Relaxed surfaces of Ga3O4 (C2/m)

Miller indices refer to the conventional cell with roughly a = 12.3 Å, b = 3.0 Å, c = 11.3 Å, beta = 121.2°. A slab's termination, or an adsorbate's site, needn't be the most stable one. Unless it was free, the lattice is the bulk crystal's, which may come from another functional.

A (20-1) slab (12 Ga and 16 O atoms), relaxed in r2SCAN:
28
Lattice="3.0506 0 0 -1.5253 9.6741 0 0 0 26.8097" pbc="T T F"
O 1.525 1.294 6.96
Ga 0 1.649 7.761
O 0 3.33 8.672
O 0 0.456 9.34
O 1.525 7.65 9.538
Ga 0 8.847 9.609
Ga 1.525 3.8 9.657
Ga 1.525 6.057 10.568
O 1.525 2.373 10.905
Ga 0 1.276 11.201
O 0 9.459 11.454
O 0 6.504 11.641
Ga 0 8.039 12.68
O 0 1.541 13.137
O 1.525 8.134 13.673
Ga 1.525 1.635 14.13
O 1.525 3.17 15.169
O 1.525 0.215 15.356
Ga 1.525 8.399 15.609
O 0 7.301 15.905
Ga 0 3.617 16.241
Ga 1.525 0.827 17.201
Ga 0 5.874 17.153
O 0 2.024 17.271
O 1.525 9.218 17.47
O 1.525 6.344 18.137
Ga 1.525 8.025 19.049
O 0 8.38 19.85

A (20-1) slab (12 Ga and 16 O atoms), relaxed in r2SCAN with the first 10 atoms held:
28
Lattice="3.0506 0 0 -1.5253 9.6741 0 0 0 25.6374" pbc="T T F"
Ga 1.525 1.044 10.603
O 1.525 9.321 10.806
O 1.525 6.325 11.313
Ga 1.525 7.994 12.126
O 1.525 1.414 12.526
O 0 8.171 13.112
Ga 0 1.591 13.511
O 0 3.259 14.324
O 0 0.263 14.831
Ga 0 8.541 15.035
O 0 1.261 6.375
Ga 1.525 1.551 7.2
O 1.525 3.217 8.16
O 1.525 0.221 8.683
Ga 1.525 8.633 8.996
O 0 7.426 9.096
Ga 0 3.65 9.162
Ga 0 5.868 10.211
O 0 2.148 10.298
O 1.525 7.436 15.339
Ga 1.525 3.716 15.426
O 1.525 2.159 16.541
Ga 1.525 5.934 16.475
Ga 0 0.952 16.642
O 0 9.364 16.955
O 0 6.368 17.478
Ga 0 8.034 18.438
O 1.525 8.324 19.263
